Relaxed crystal structures

Ti2V3C4 (C2/m), relaxed in r2SCAN:
{"group": "C2/m", "cell": {"a": 9.797, "b": 2.959, "c": 7.273, "beta": 118.83}, "sites": [["Ti", "4i", 0.3968, 0, 0.6092], ["V", "2a", 0, 0, 0], ["V", "4i", 0.2117, 0, 0.8185], ["C", "4i", 0.2018, 0, 0.2977], ["C", "4i", 0.3971, 0, 0.0988]]}

Ti2V3C4 (C2/m), relaxed in r2SCAN:
{"group": "C2/m", "cell": {"a": 9.447, "b": 4.227, "c": 6.593, "beta": 134.81}, "sites": [["Ti", "4i", 0.1101, 0, 0.4202], ["V", "4i", 0.3198, 0, 0.2031], ["V", "2b", 0, 0.5, 0], ["C", "4i", 0.2066, 0, 0.8076], ["C", "4i", 0.4048, 0, 0.6069]]}

V6GeP (Pm-3), relaxed in r2SCAN:
{"group": "Pm-3", "cell": {"a": 4.668}, "sites": [["V", "6f", 0.2575, 0, 0.5], ["Ge", "1a", 0, 0, 0], ["P", "1b", 0.5, 0.5, 0.5]]}

TiVGeC (P-3m1), relaxed in r2SCAN:
{"group": "P-3m1", "cell": {"a": 3.042, "c": 12.472}, "sites": [["Ti", "2d", "1/3", "2/3", 0.0935], ["V", "2d", "1/3", "2/3", 0.4162], ["Ge", "2d", "1/3", "2/3", 0.7402], ["C", "1a", 0, 0, 0], ["C", "1b", 0, 0, 0.5]]}

TiVGeC (P63mc), relaxed in r2SCAN:
{"group": "P6_3mc", "cell": {"a": 3.031, "c": 12.557}, "sites": [["Ti", "2b", "1/3", "2/3", 0.0935], ["V", "2b", "1/3", "2/3", 0.4151], ["Ge", "2b", "1/3", "2/3", 0.7592], ["C", "2a", 0, 0, -0.0001]]}

V4GaSnC2 (P-6m2), relaxed in r2SCAN:
{"group": "P-6m2", "cell": {"a": 3.005, "c": 12.846}, "sites": [["V", "2g", 0, 0, 0.3249], ["V", "2h", "1/3", "2/3", 0.1604], ["Ga", "1a", 0, 0, 0], ["Sn", "1d", "1/3", "2/3", 0.5], ["C", "2i", "2/3", "1/3", 0.2428]]}

TiVN (Pmn21), relaxed in r2SCAN:
{"group": "Pmn2_1", "cell": {"a": 2.859, "b": 4.592, "c": 5.101}, "sites": [["Ti", "2a", 0, -0.0063, 0.32], ["V", "2a", 0, 0.5044, 0.6342], ["N", "2a", 0, 0.738, -0.0254]]}
